Relaxed structures from a DFT study of these cases:
- an O vacancy with added S near the interface of amorphous SiO2 on amorphous InGaZnO4 (model 2)
- an O vacancy near the interface of amorphous SiO2 on amorphous InGaZnO4 (model 2)

They can include metastable forms and reference structures, such as a clean host or a free molecule. Learned potentials proposed many of the starting structures, and made any amorphous part.

A periodic cell (Ga20In20O149SSi35Zn20, charge +2), relaxed in HSE06:
245
Lattice="11 0 0 0 11 0 0 0 26.7144" pbc="T T T"
In 0.052 8.993 0.032
In 8.356 5.681 0.05
O 3.517 9.057 0.111
Zn 9.009 1.163 0.219
O 6.963 1.405 0.194
Zn 10.684 3.493 0.612
O 7.22 3.904 0.578
O 6.747 6.878 0.729
O 6.825 9.429 0.921
Zn 5.877 0.086 0.954
O 9.771 10.551 1.008
Ga 2.558 10.519 1.104
Zn 2.693 7.565 1.219
O 9.801 7.81 1.264
Zn 2.292 2.599 1.684
O 3.984 6.25 1.704
O 4.237 0 1.827
O 9.505 2.356 1.771
O 1.464 9.182 1.808
O 0.942 4.086 2.014
O 9.065 5.321 2.061
O 1.637 0.867 2.158
In 8.518 9.122 2.236
Zn 10.743 6.499 2.301
Zn 10.622 0.692 2.447
In 7.912 3.412 2.609
In 5.752 6.631 2.573
O 1.513 6.848 2.921
O 3.433 3.357 2.969
In 2.86 5.294 3.216
O 7.472 7.645 3.44
O 9.233 10.655 3.429
O 6.549 2.093 3.453
Ga 4.594 10.27 3.512
O 6.779 5.082 3.647
Ga 1.653 8.592 3.636
O 3.557 8.772 3.734
In 0.099 3.602 3.83
Ga 8.512 5.973 3.805
O 6.423 10.277 3.818
Zn 4.724 2.459 4.002
O 0.125 1.598 4.181
Zn 1.916 0.826 4.337
O 9.163 4.025 4.373
O 4.456 6.277 4.414
O 10.092 6.688 4.387
O 3.892 0.635 4.54
O 0.952 10.012 4.632
Ga 7.093 0.813 4.65
O 1.534 4.661 5.075
Zn 6.923 8.679 5.118
Zn 9.985 10.918 5.191
Ga 5.741 5.164 5.324
Ga 3.737 7.732 5.462
O 1.803 7.78 5.533
O 8.605 1.287 5.607
O 4.55 3.688 5.589
O 5.061 9.042 5.962
O 8.463 9.53 5.994
Ga 2.756 3.653 6.14
In 0.25 6.355 6.108
O 6.647 6.744 6.124
O 2.294 1.845 6.221
O 6.158 0.999 6.338
In 9.012 3.252 6.372
O 7.045 4.234 6.393
Ga 1.113 9.474 6.466
In 4.295 0.064 6.563
O 10.988 10.992 6.879
O 3.963 6.712 7.042
O 9.545 5.319 7.066
Zn 6.136 2.775 7.333
Ga 7.743 5.811 7.314
O 2.693 9.891 7.283
Zn 7.901 0.467 7.39
Ga 0.86 1.519 7.396
O 10.849 3.039 7.354
O 10.891 8.344 7.444
Zn 5.563 7.755 7.506
Ga 9.07 8.84 7.571
O 2.811 4.14 7.892
O 8.047 2.329 8.121
O 1.048 6.108 8.166
O 8.213 7.409 8.322
Ga 2.951 5.982 8.371
O 4.376 0.651 8.604
Zn 10.922 4.543 8.61
O 8.383 10.137 8.728
Zn 3.297 2.545 8.906
O 5.417 8.797 9.037
O 1.616 1.489 9.066
O 5.386 3.1 9.052
O 7.158 5.289 9.053
Ga 0.639 7.832 9.243
In 3.526 9.721 9.202
O 2.544 7.761 9.558
Ga 8.592 2.724 9.827
O 4.146 5.79 9.82
Ga 8.677 6.209 9.821
Ga 5.637 4.697 9.941
Zn 9.792 10.57 10.038
O 9.472 4.411 10.119
O 0.472 9.588 10.051
O 9.937 1.513 10.15
O 10.286 7.1 10.231
In 5.245 1.378 10.441
In 6.937 8.941 10.384
Ga 0.662 2 10.531
O 3.658 2.65 10.872
O 1.02 3.801 10.883
O 7.343 2.178 11.1
O 3.445 10.584 11.071
Ga 3.659 7.089 11.157
O 7.839 7.129 11.196
O 6.056 10.671 11.305
O 8.662 9.738 11.508
Ga 2.709 3.915 11.703
O 5.909 4.775 11.764
In 1.529 10.12 11.755
Zn 10.57 4.692 11.92
O 5.278 7.902 11.857
O 0.881 1.107 12.109
O 2.968 5.689 12.259
In 9.609 7.96 12.26
O 2.682 8.272 12.301
In 7.597 0.42 12.436
Zn 6.904 3.407 12.69
O 10.743 6.331 12.837
In 6.649 6.434 12.808
In 4.344 9.667 12.771
Zn 1.416 7.086 13.209
O 0.27 9.068 13.305
O 6.18 1.833 13.479
O 2.564 3.447 13.473
O 10.304 3.461 13.602
O 8.041 4.737 13.595
O 2.4 10.491 13.803
O 8.909 0.665 13.886
In 0.92 2.121 13.893
O 8.115 7.595 13.852
O 5.58 10.475 14.177
In 3.413 5.121 14.293
O 5.21 6.29 14.426
Si 1.092 9.873 14.489
Si 9.162 4.088 14.598
Si 5.605 0.988 14.747
O 0.121 0.083 14.993
O 2.143 6.544 15.137
O 4.144 1.534 15.189
Si 9.486 10.951 15.174
Si 8.134 8.089 15.392
O 8.982 9.447 15.391
O 8.33 3.015 15.483
O 1.628 2.454 15.733
O 9.889 5.007 15.748
Si 5.245 7.275 15.743
O 3.981 8.29 15.716
O 6.572 8.149 15.848
O 1.383 8.946 15.771
O 6.575 1.158 16.046
Si 3.162 2.407 16.098
O 3.88 3.977 16.128
Si 2.469 7.815 16.101
O 9.148 0.744 16.529
Si 7.966 1.836 16.518
O 8.809 7.175 16.524
O 4.983 6.247 16.969
Si 9.448 5.817 17.075
Si 4.683 4.721 17.383
O 3.19 1.936 17.631
O 6.04 3.973 17.697
O 2.414 7.613 17.71
O 7.952 2.382 18.039
O 8.408 5.008 18.007
O 10.643 6.228 18.127
O 0.791 0.726 18.328
Si 7.435 3.826 18.507
Si 2.016 1.761 18.712
O 3.738 4.672 18.666
O 1.35 3.154 19.187
Si 2.823 8.001 19.21
O 9.903 9.707 19.18
O 3.287 9.514 19.479
Si 10.912 10.972 19.473
Si 10.685 6.404 19.732
O 3.883 6.978 19.828
O 2.879 1.134 19.937
O 7.262 3.892 20.101
Si 3.795 5.384 20.115
O 10.028 1.062 20.294
O 9.508 7.36 20.315
O 10.894 4.962 20.441
Si 9.24 8.964 20.507
O 1.068 10.38 20.474
Si 2.662 10.647 20.487
Si 1.169 3.941 20.583
S 1.249 7.604 20.615
O 2.467 4.879 20.879
O 5.106 5.102 20.942
O 7.667 9.076 20.887
Si 6.466 4.402 21.411
Si 9.455 0.532 21.722
O 9.852 9.909 21.733
O 7.837 0.528 21.818
O 1.034 2.846 21.759
O 3.211 10.582 21.972
O 7.331 5.467 22.231
Si 7.253 10.032 22.162
O 5.988 3.148 22.303
O 5.662 9.919 22.267
O 10.101 1.444 22.876
Si 4.424 10.617 23.018
Si 0.488 2.237 23.149
O 8.814 7.402 23.349
O 9.608 4.997 23.387
O 4.915 1.072 23.487
Si 8.246 5.881 23.496
O 7.867 9.737 23.642
Si 5.362 2.601 23.662
O 1.407 1.215 24.026
O 4.003 3.359 24.19
O 0.434 3.452 24.19
O 0.938 5.971 24.288
O 3.891 9.85 24.317
Si 8.865 8.671 24.354
Si 10.76 4.87 24.482
O 6.494 2.803 24.81
O 3.224 7.317 24.792
O 10.294 9.188 24.844
O 7.533 5.639 24.894
Si 2.066 6.347 25.381
Si 4.001 8.631 25.35
O 5.58 8.305 25.467
Si 1.207 1.267 25.645
Si 3.479 3.51 25.708
O 8.157 8.202 25.76
O 2.772 4.944 25.909
O 10.205 4.876 26.026
O 10.784 1.815 26.185
O 2.373 2.369 26.243
O 1.535 10.815 26.272
Si 6.352 2.861 26.418
Si 6.754 8.22 26.534
O 1.326 7.137 26.583
O 4.748 3.141 26.689
